Relaxed point defects in Th4TiN5 (Immm)

Each is one defect in a periodic cell, named by the atoms that it adds and removes. Nearby atoms may have rearranged, and its site needn't be the most stable one. Unless it was free, the lattice is the bulk crystal's, which may come from another functional.

O in place of one N atom (N44OTh36Ti9), relaxed in r2SCAN:
90
Lattice="0 -10.697 0 5.775 5.3485 -11.6828 23.0998 0 -23.3657" pbc="T T T"
Th 25.03 -5.348 -30.47
Th 25.025 -1.783 -30.471
Th 25.025 1.783 -30.471
Th 23.1 -3.567 -27.944
Th 23.1 0 -27.943
Th 23.1 3.567 -27.944
N 25.02 -5.348 -27.824
N 25.044 -1.8 -27.829
N 25.044 1.8 -27.829
N 23.1 -7.13 -25.488
N 23.1 -3.567 -25.488
N 23.1 0 -25.484
Th 21.176 -5.348 -25.307
Th 21.174 -1.783 -25.306
Th 21.174 1.783 -25.306
Ti 19.251 -7.13 -23.363
N 21.174 -7.135 -23.37
Ti 19.251 -3.567 -23.363
N 21.174 -3.562 -23.37
Ti 19.249 0 -23.368
N 21.175 0 -23.356
Th 21.175 -8.915 -21.422
Th 17.325 -5.348 -21.42
Th 21.178 -5.348 -21.424
Th 17.325 -1.782 -21.426
Th 21.175 -1.782 -21.422
Th 17.325 1.782 -21.426
N 19.248 -7.13 -21.245
N 15.401 -3.567 -21.245
N 19.248 -3.567 -21.245
N 15.406 0 -21.242
N 19.244 0 -21.242
N 15.401 3.567 -21.245
N 17.325 -8.914 -18.912
N 13.473 -5.348 -18.911
N 17.325 -5.348 -18.907
N 13.475 -1.784 -18.907
N 17.325 -1.783 -18.912
N 13.475 1.784 -18.907
Th 15.4 -7.131 -18.788
Th 15.4 -3.566 -18.788
Th 15.394 0 -18.787
Th 13.469 -5.348 -16.262
Th 13.503 -1.794 -16.266
Th 13.503 1.794 -16.266
N 15.381 -7.148 -16.146
N 11.55 -3.551 -16.138
N 15.381 -3.549 -16.146
O 11.55 0 -16.11
N 15.404 0 -16.141
N 11.55 3.551 -16.138
N 13.469 -8.922 -13.814
N 9.62 -5.348 -13.806
N 13.48 -5.348 -13.806
N 9.631 -1.775 -13.814
N 13.469 -1.775 -13.814
N 9.631 1.775 -13.814
Th 11.55 -7.132 -13.629
Th 7.701 -3.565 -13.623
Th 11.55 -3.565 -13.629
Th 7.699 0 -13.624
Th 11.55 0 -13.593
Th 7.701 3.565 -13.623
N 11.55 -8.931 -11.692
N 7.699 -5.348 -11.673
Ti 9.626 -5.348 -11.685
N 11.55 -5.348 -11.686
N 7.7 -1.786 -11.687
Ti 9.624 -1.781 -11.68
N 11.55 -1.766 -11.692
N 7.7 1.786 -11.687
Ti 9.624 1.781 -11.68
Th 7.7 -7.131 -9.739
Th 7.7 -3.566 -9.739
Th 7.697 0 -9.741
N 5.775 -1.78 -9.559
N 5.775 1.78 -9.559
N 5.775 -5.348 -9.535
N 3.85 -7.133 -7.225
N 3.85 -3.564 -7.225
N 3.852 0 -7.228
Th 5.775 -8.909 -7.1
Th 5.775 -5.348 -7.112
Th 5.775 -1.788 -7.1
Th 3.822 -7.142 -4.583
Th 3.822 -3.555 -4.583
Th 3.856 0 -4.579
Ti 0 -7.134 0
Ti 0 -3.563 0
Ti 0 0 -0.002
